Relaxed structures: R-3m Bi(01-12) on P42/mnm ZnSb2O6(100)

2 cells of Bi(01-12) on 1 of ZnSb2O6(100), with [01-1-1] along [010]; the film is strained by +2.8% and −2.6% in the plane and +0.4% along its normal. The learned potential PET-MAD placed the film on the substrate, for up to three pairs of terminations. DFT then relaxed up to 6 Å on each side of the interface, with the rest of the substrate held and the rest of the film rigid, and the same atoms of each slab alone.

The interface (Bi16O48Sb16Zn8), relaxed in r2SCAN+rVV10:
88
Lattice="4.6675 0 0 0 9.299 0 0 0 44.8" pbc="T T F"
O 2.943 2.947 7.191
O 2.948 6.352 7.192
O 3.112 0 7.353
Zn 2.572 4.65 8.03
Sb 2.387 1.566 8.34
Sb 2.388 7.731 8.339
O 1.287 0 9.055
O 1.242 3.003 9.134
O 1.242 6.295 9.132
O 3.666 1.577 9.804
O 3.711 4.65 9.758
O 3.665 7.724 9.805
Sb 4.65 3.098 10.639
Sb 4.65 6.203 10.638
Zn 0.031 0.002 10.692
O 0.886 4.651 11.51
O 0.945 1.612 11.561
O 0.945 7.689 11.56
O 3.228 0.001 12.116
O 3.271 3.051 12.072
O 3.272 6.248 12.074
Sb 2.334 1.559 12.991
Zn 2.334 4.65 12.991
Sb 2.334 7.74 12.991
O 1.449 0 13.875
O 1.404 3.04 13.921
O 1.404 6.259 13.921
O 3.737 1.609 14.394
O 3.783 4.65 14.44
O 3.737 7.689 14.394
Zn 0 0 15.324
Sb 0 3.091 15.324
Sb 0 6.208 15.324
O 0.885 4.65 16.209
O 0.93 1.609 16.254
O 0.93 7.689 16.254
O 3.264 3.04 16.728
O 3.264 6.259 16.728
O 3.218 0 16.774
Sb 2.334 1.559 17.658
Zn 2.334 4.65 17.658
Sb 2.334 7.74 17.658
O 1.449 0 18.543
O 1.404 3.04 18.588
O 1.404 6.259 18.588
O 3.737 1.609 19.062
O 3.783 4.65 19.107
O 3.737 7.689 19.062
Zn 0 0 19.992
Sb 0 3.091 19.992
Sb 0 6.208 19.992
O 0.928 1.632 20.945
O 0.886 4.649 20.889
O 0.928 7.704 20.877
O 3.211 0.047 21.414
O 3.272 6.253 21.38
O 3.27 3.048 21.451
Sb 2.351 7.772 22.231
Sb 2.311 1.577 22.386
Zn 2.348 4.628 22.369
O 1.405 9.259 23.15
O 1.403 6.301 23.154
O 1.365 3.011 23.4
O 3.634 7.694 23.712
O 3.668 1.503 23.817
O 3.711 4.734 23.878
Sb 0.064 6.231 24.524
Zn 0.028 9.222 24.59
Sb 4.634 2.984 24.885
O 0.917 1.294 25.721
O 0.985 4.924 25.655
O 0.372 7.631 25.797
Bi 1.318 0.93 27.82
Bi 1.337 5.588 27.902
Bi 3.449 7.896 27.891
Bi 3.342 3.256 27.976
Bi 3.534 7.945 30.985
Bi 3.522 3.297 31.058
Bi 0.893 5.596 31.171
Bi 0.846 0.977 31.255
Bi 2.969 3.284 34.429
Bi 2.969 7.934 34.429
Bi 0.954 0.962 34.457
Bi 0.954 5.612 34.457
Bi 0.547 0.961 37.532
Bi 3.23 3.288 37.472
Bi 0.547 5.611 37.532
Bi 3.23 7.938 37.472

The strained slab of R-3m Bi(01-12) alone (Bi16), relaxed in r2SCAN+rVV10:
16
Lattice="4.6675 0 0 0 9.299 0 0 0 23.04" pbc="T T F"
Bi 2.975 3.208 6.746
Bi 2.975 7.857 6.746
Bi 0.993 0.882 6.851
Bi 0.993 5.532 6.851
Bi 3.288 3.211 9.803
Bi 3.288 7.86 9.803
Bi 0.641 0.886 9.907
Bi 0.641 5.535 9.907
Bi 2.81 3.228 13.231
Bi 2.81 7.878 13.231
Bi 0.795 0.906 13.259
Bi 0.795 5.556 13.259
Bi 0.388 0.905 16.334
Bi 3.071 3.232 16.274
Bi 0.388 5.555 16.334
Bi 3.071 7.882 16.274
